Relaxed structures: Ba2Bi2O2Te3

In Ba2Bi2O2Te3, a fraction x of the Bi atoms was replaced by Sc. Every composition used one cell of 9 atoms with 2 of these sites, and the atoms and the lattice relaxed.

Ba2Bi2O2Te3 (C2/m), relaxed in PBEsol (VASP):
{"group": "C2/m", "cell": {"a": 14.491, "b": 4.34, "c": 9.848, "beta": 121.62}, "sites": [["Ba", "4i", 0.114, 0, 0.4091], ["Bi", "4i", 0.1853, 0.5, 0.1357], ["O", "4i", 0.1875, 0.5, 0.3543], ["Te", "2a", 0, 0, 0], ["Te", "4i", 0.1366, 0.5, 0.7398]]}

Ba2ScBiO2Te3 (Cm), relaxed in PBEsol (VASP):
{"group": "Cm", "cell": {"a": 14.221, "b": 4.256, "c": 9.67, "beta": 121.63}, "sites": [["Ba", "2a", 0.1065, 0, 0.4037], ["Ba", "2a", 0.386, 0.5, 0.5854], ["Bi", "2a", 0.3198, 0, 0.8717], ["O", "2a", 0.1833, 0.5, 0.3377], ["O", "2a", 0.3084, 0, 0.6401], ["Sc", "2a", 0.1847, 0.5, 0.1457], ["Te", "2a", 0.0151, 0, 0.9985], ["Te", "2a", 0.1418, 0.5, 0.7685], ["Te", "2a", 0.3543, 0, 0.2487]]}

Ba2Sc2O2Te3 (C2/m), relaxed in PBEsol (VASP):
{"group": "C2/m", "cell": {"a": 13.85, "b": 4.177, "c": 9.402, "beta": 121.35}, "sites": [["Ba", "4i", 0.1065, 0, 0.412], ["O", "4i", 0.1856, 0.5, 0.3395], ["Sc", "4i", 0.1783, 0.5, 0.1344], ["Te", "2a", 0, 0, 0], ["Te", "4i", 0.1486, 0.5, 0.7715]]}
